Relaxed structures: La8As5P

The amount of Sb in La8As5P was varied, by putting it in place of one As atom (site 2 of 2) in cells of 28 and 14 atoms. In each cell the atoms and the lattice relaxed.

La8As5P (I-4), relaxed in PBEsol (our DFT code):
{"group": "I-4", "cell": {"a": 9.043, "c": 9.057}, "sites": [["As", "2a", 0, 0, 0], ["As", "8g", 0.1232, 0.7514, 0.3744], ["La", "8g", 0.0679, 0.6798, 0.0547], ["La", "8g", 0.0691, 0.8131, 0.6953], ["P", "2d", 0, 0.5, 0.75]]}

La8As5P (I-4), relaxed in r2SCAN+SOC (our DFT code):
{"group": "I-4", "cell": {"a": 9.181, "c": 9.215}, "sites": [["As", "2a", 0, 0, 0], ["As", "8g", 0.1231, 0.7513, 0.3747], ["La", "8g", 0.0669, 0.6817, 0.0567], ["La", "8g", 0.0677, 0.8113, 0.694], ["P", "2d", 0, 0.5, 0.75]]}

La8As5P (I-4), relaxed in HSEsol+SOC (our DFT code):
{"group": "I-4", "cell": {"a": 9.07, "c": 9.095}, "sites": [["As", "2a", 0, 0, 0], ["As", "8g", 0.1228, 0.7513, 0.3746], ["La", "8g", 0.0672, 0.6814, 0.0561], ["La", "8g", 0.068, 0.8118, 0.6943], ["P", "2d", 0, 0.5, 0.75]]}

La8As5P (I-4), relaxed in HSE06 (our DFT code):
{"group": "I-4", "cell": {"a": 9.154, "c": 9.191}, "sites": [["As", "2a", 0, 0, 0], ["As", "8g", 0.1227, 0.7512, 0.3747], ["La", "8g", 0.0666, 0.6823, 0.0571], ["La", "8g", 0.0671, 0.8106, 0.6936], ["P", "2d", 0, 0.5, 0.75]]}

La8As5P (I-4), relaxed in rev-vdW-DF2 (CP2K):
{"group": "I-4", "cell": {"a": 9.196, "c": 9.23}, "sites": [["As", "2a", 0, 0, 0], ["As", "8g", 0.1234, 0.7512, 0.3747], ["La", "8g", 0.0669, 0.6818, 0.0569], ["La", "8g", 0.0674, 0.8116, 0.6937], ["P", "2d", 0, 0.5, 0.75]]}

Sb substituting for As (site 2 of 2) in La8As5P (I-4), 10% Sb, relaxed in r2SCAN (our DFT code):
28
Lattice="0.0055 9.2582 0.0026 9.1748 0.0056 0.0072 -0.0072 -0.0026 -9.29" pbc="T T T"
As 9.165 9.209 -9.228
La 8.601 2.907 -8.925
La 0.63 6.318 -8.74
As 6.873 5.723 -8.173
As 2.293 3.546 -8.088
La 5.179 2.891 -7.511
La 3.999 6.423 -7.446
P 4.589 0.031 -7.037
La 1.747 0.603 -6.454
La 7.403 8.486 -6.397
Sb 8.041 2.312 -5.804
As 1.147 6.95 -5.805
La 1.694 4.031 -5.151
La 7.454 5.415 -5.213
As 4.594 4.592 -4.575
La 5.183 1.677 -4.089
La 4.004 7.517 -4.148
As 2.282 1.079 -3.513
As 6.892 8.163 -3.422
La 0.632 7.511 -2.857
La 8.604 1.79 -2.677
P 0.003 4.677 -2.363
La 6.307 5.245 -1.794
La 2.829 3.977 -1.749
As 5.701 2.326 -1.161
As 3.457 6.94 -1.156
La 2.875 0.661 -0.573
La 6.243 8.655 -0.519

Sb substituting for As (site 2 of 2) in La8As5P (I-4), 10% Sb, relaxed in PBEsol (our DFT code):
28
Lattice="0.0048 9.0977 0.0024 9.0681 0.0048 0.0048 -0.0048 -0.0024 -9.1172" pbc="T T T"
As 9.061 9.063 -9.072
La 8.476 2.893 -8.754
La 0.625 6.189 -8.598
As 2.26 3.459 -7.952
As 6.789 5.633 -8.003
La 5.123 2.852 -7.355
La 3.926 6.278 -7.324
P 4.548 0.012 -6.872
La 1.732 0.608 -6.349
La 7.346 8.343 -6.312
Sb 7.955 2.265 -5.702
As 1.14 6.831 -5.7
La 7.411 5.3 -5.074
La 1.678 3.946 -5.042
As 4.555 4.532 -4.523
La 3.937 7.425 -4.063
La 5.118 1.631 -4.039
As 2.24 1.087 -3.43
As 6.814 8.013 -3.37
La 0.634 7.399 -2.791
La 8.469 1.731 -2.642
P 0.001 4.586 -2.306
La 6.224 5.172 -1.776
La 2.817 3.913 -1.746
As 5.625 2.289 -1.144
As 3.417 6.816 -1.139
La 2.869 0.636 -0.53
La 6.159 8.495 -0.49

Sb substituting for As (site 2 of 2) in La8As5P (I-4), 10% Sb, relaxed in r2SCAN+SOC (our DFT code):
28
Lattice="0.0055 9.2583 0.0028 9.1756 0.0055 0.0071 -0.007 -0.0028 -9.2907" pbc="T T T"
As 9.165 9.212 -9.23
La 8.602 2.909 -8.921
La 0.629 6.319 -8.741
As 6.874 5.725 -8.171
As 2.293 3.545 -8.09
La 5.179 2.89 -7.511
La 3.999 6.421 -7.45
P 4.588 0.029 -7.037
La 1.748 0.602 -6.454
La 7.403 8.491 -6.402
Sb 8.042 2.312 -5.804
As 1.147 6.95 -5.805
La 1.695 4.031 -5.153
La 7.455 5.41 -5.21
As 4.594 4.594 -4.576
La 5.183 1.678 -4.089
La 4.003 7.519 -4.144
As 2.283 1.08 -3.512
As 6.893 8.162 -3.425
La 0.63 7.51 -2.857
La 8.605 1.788 -2.682
P 0.003 4.675 -2.361
La 2.83 3.979 -1.75
La 6.309 5.245 -1.793
As 5.702 2.326 -1.161
As 3.457 6.94 -1.156
La 2.877 0.658 -0.573
La 6.244 8.654 -0.521

Sb substituting for As (site 2 of 2) in La8As5P (I-4), 10% Sb, relaxed in HSEsol+SOC (our DFT code):
28
Lattice="0.0039 9.1378 0.0031 9.0732 0.0039 0.0073 -0.0073 -0.0032 -9.1632" pbc="T T T"
As 9.062 9.093 -9.094
La 8.496 2.872 -8.807
La 0.62 6.235 -8.625
As 6.795 5.641 -8.055
As 2.261 3.497 -7.979
La 5.12 2.859 -7.403
La 3.95 6.331 -7.345
P 4.544 0.026 -6.937
La 1.73 0.602 -6.369
La 7.33 8.372 -6.309
Sb 7.951 2.281 -5.725
As 1.134 6.859 -5.725
La 1.674 3.971 -5.075
La 7.381 5.343 -5.14
As 4.548 4.535 -4.515
La 3.96 7.424 -4.092
La 5.122 1.649 -4.045
As 2.25 1.065 -3.46
As 6.816 8.062 -3.377
La 0.625 7.414 -2.815
La 8.498 1.76 -2.637
P 0.002 4.611 -2.336
La 6.231 5.18 -1.767
La 2.801 3.925 -1.729
As 5.635 2.293 -1.147
As 3.418 6.849 -1.141
La 2.847 0.649 -0.559
La 6.172 8.538 -0.511

Sb substituting for As (site 2 of 2) in La8As5P (I-4), 10% Sb, relaxed in HSE06 (our DFT code):
28
Lattice="0.0049 9.2325 0.0038 9.1455 0.005 0.0077 -0.0077 -0.0038 -9.2666" pbc="T T T"
As 9.135 9.192 -9.196
La 8.574 2.897 -8.894
La 0.62 6.313 -8.713
As 2.283 3.543 -8.069
As 6.85 5.701 -8.144
La 5.156 2.876 -7.492
La 3.99 6.409 -7.433
P 4.574 0.027 -7.031
La 1.747 0.6 -6.432
La 7.376 8.471 -6.377
Sb 8.014 2.305 -5.788
As 1.14 6.93 -5.788
La 7.428 5.391 -5.204
La 1.692 4.018 -5.143
As 4.58 4.581 -4.553
La 5.162 1.677 -4.078
La 3.995 7.49 -4.127
As 2.273 1.067 -3.501
As 6.869 8.145 -3.421
La 0.62 7.475 -2.851
La 8.578 1.785 -2.677
P 0.003 4.654 -2.361
La 6.294 5.226 -1.777
La 2.816 3.974 -1.74
As 5.687 2.317 -1.158
As 3.445 6.921 -1.151
La 2.863 0.651 -0.576
La 6.231 8.631 -0.529

Sb substituting for As (site 2 of 2) in La8As5P (I-4), 10% Sb, relaxed in rev-vdW-DF2 (CP2K):
28
Lattice="0.004 9.254 0.0043 9.2153 0.004 0.005 -0.005 -0.0043 -9.2931" pbc="T T T"
As 9.208 9.235 -9.261
La 8.621 2.949 -8.871
La 0.622 6.318 -8.743
As 2.3 3.513 -8.112
As 6.901 5.743 -8.142
La 5.194 2.886 -7.512
La 4 6.391 -7.486
P 4.614 0.007 -7.007
La 1.768 0.599 -6.455
La 7.45 8.526 -6.445
Sb 8.082 2.303 -5.809
As 1.153 6.947 -5.804
La 1.717 4.026 -5.161
La 7.517 5.354 -5.166
As 4.623 4.614 -4.611
La 5.195 1.675 -4.091
La 4.003 7.542 -4.108
As 2.284 1.11 -3.495
As 6.921 8.135 -3.456
La 0.624 7.504 -2.852
La 8.62 1.747 -2.735
P 9.215 4.65 -2.332
La 2.857 4.004 -1.77
La 6.339 5.244 -1.788
As 5.727 2.326 -1.162
As 3.469 6.933 -1.156
La 2.909 0.625 -0.555
La 6.278 8.649 -0.528

Sb substituting for As (site 2 of 2) in La8As5P (I-4), 20% Sb, relaxed in r2SCAN (our DFT code):
14
Lattice="-4.5951 4.6471 4.6621 4.6074 -4.6441 4.6714 4.6034 4.6524 -4.6592" pbc="T T T"
La 2.812 3.883 -1.759
As 5.737 2.338 -1.16
La 2.862 0.78 -0.578
As 0.013 9.236 0.063
La 0.619 6.327 0.579
As 2.307 3.559 1.23
La 5.218 2.918 1.776
P 4.618 0.06 2.284
La 1.755 0.59 2.842
Sb -1.125 2.319 3.497
La 1.699 4.073 4.164
La 4.048 -1.747 5.039
As 2.301 1.091 5.782
La -0.553 1.81 6.631

Sb substituting for As (site 2 of 2) in La8As5P (I-4), 20% Sb, relaxed in PBEsol (our DFT code):
14
Lattice="-4.5421 4.5675 4.5766 4.5523 -4.5627 4.582 4.5497 4.5703 -4.5718" pbc="T T T"
La 2.807 3.818 -1.754
As 5.669 2.299 -1.142
La 2.866 0.753 -0.532
As 0.022 9.092 0.047
La 0.604 6.2 0.546
As 2.275 3.486 1.196
La 5.157 2.882 1.76
P 4.569 0.045 2.257
La 1.731 0.597 2.775
Sb -1.111 2.275 3.428
La 1.676 3.989 4.103
La 3.975 -1.678 4.95
As 2.26 1.086 5.69
La -0.579 1.749 6.496

Sb substituting for As (site 2 of 2) in La8As5P (I-4), 20% Sb, relaxed in r2SCAN+SOC (our DFT code):
14
Lattice="-4.5949 4.6478 4.6632 4.6071 -4.6443 4.672 4.6032 4.6527 -4.6597" pbc="T T T"
La 2.812 3.886 -1.76
As 5.737 2.338 -1.16
La 2.863 0.777 -0.578
As 0.013 9.239 0.063
La 0.618 6.33 0.579
As 2.308 3.559 1.229
La 5.216 2.916 1.777
P 4.617 0.058 2.284
La 1.755 0.591 2.844
Sb -1.125 2.319 3.497
La 1.7 4.073 4.163
La 4.047 -1.745 5.043
As 2.302 1.091 5.784
La -0.553 1.809 6.629

Sb substituting for As (site 2 of 2) in La8As5P (I-4), 20% Sb, relaxed in HSEsol+SOC (our DFT code):
14
Lattice="-4.5422 4.5869 4.5988 4.5554 -4.5833 4.6085 4.5491 4.5903 -4.5953" pbc="T T T"
As 4.557 4.531 -4.532
La 2.786 3.832 -1.74
As 5.667 2.306 -1.146
La 2.836 0.768 -0.563
La 0.609 6.24 0.562
As 2.278 3.519 1.21
La 5.159 2.883 1.757
P 4.568 0.056 2.251
La 1.736 0.587 2.801
Sb -1.108 2.289 3.45
La 1.682 4.015 4.112
La 3.995 -1.723 4.968
As 2.271 1.07 5.71
La -0.555 1.784 6.544

Sb substituting for As (site 2 of 2) in La8As5P (I-4), 20% Sb, relaxed in HSE06 (our DFT code):
14
Lattice="-4.5773 4.6348 4.6525 4.5906 -4.63 4.6611 4.5854 4.6381 -4.6478" pbc="T T T"
As 4.59 4.582 -4.579
La 2.797 3.884 -1.756
As 5.712 2.331 -1.157
La 2.849 0.766 -0.576
La 0.614 6.321 0.58
As 2.298 3.559 1.22
La 5.194 2.897 1.773
P 4.6 0.053 2.271
La 1.756 0.588 2.845
Sb -1.117 2.313 3.49
La 1.701 4.062 4.146
La 4.032 -1.745 5.039
As 2.293 1.079 5.779
La -0.551 1.811 6.608

Sb substituting for As (site 2 of 2) in La8As5P (I-4), 20% Sb, relaxed in rev-vdW-DF2 (CP2K):
14
Lattice="-4.611 4.6514 4.6711 4.621 -4.6435 4.6732 4.6186 4.6511 -4.6632" pbc="T T T"
As 4.628 4.622 -4.623
La 2.839 3.921 -1.792
As 5.759 2.339 -1.161
La 2.901 0.735 -0.546
La 0.604 6.34 0.577
As 2.313 3.545 1.205
La 5.221 2.908 1.787
P 4.63 0.03 2.302
La 1.769 0.599 2.855
Sb -1.132 2.317 3.501
La 1.716 4.067 4.156
La 4.041 -1.7 5.095
As 2.3 1.113 5.815
La -0.577 1.774 6.591
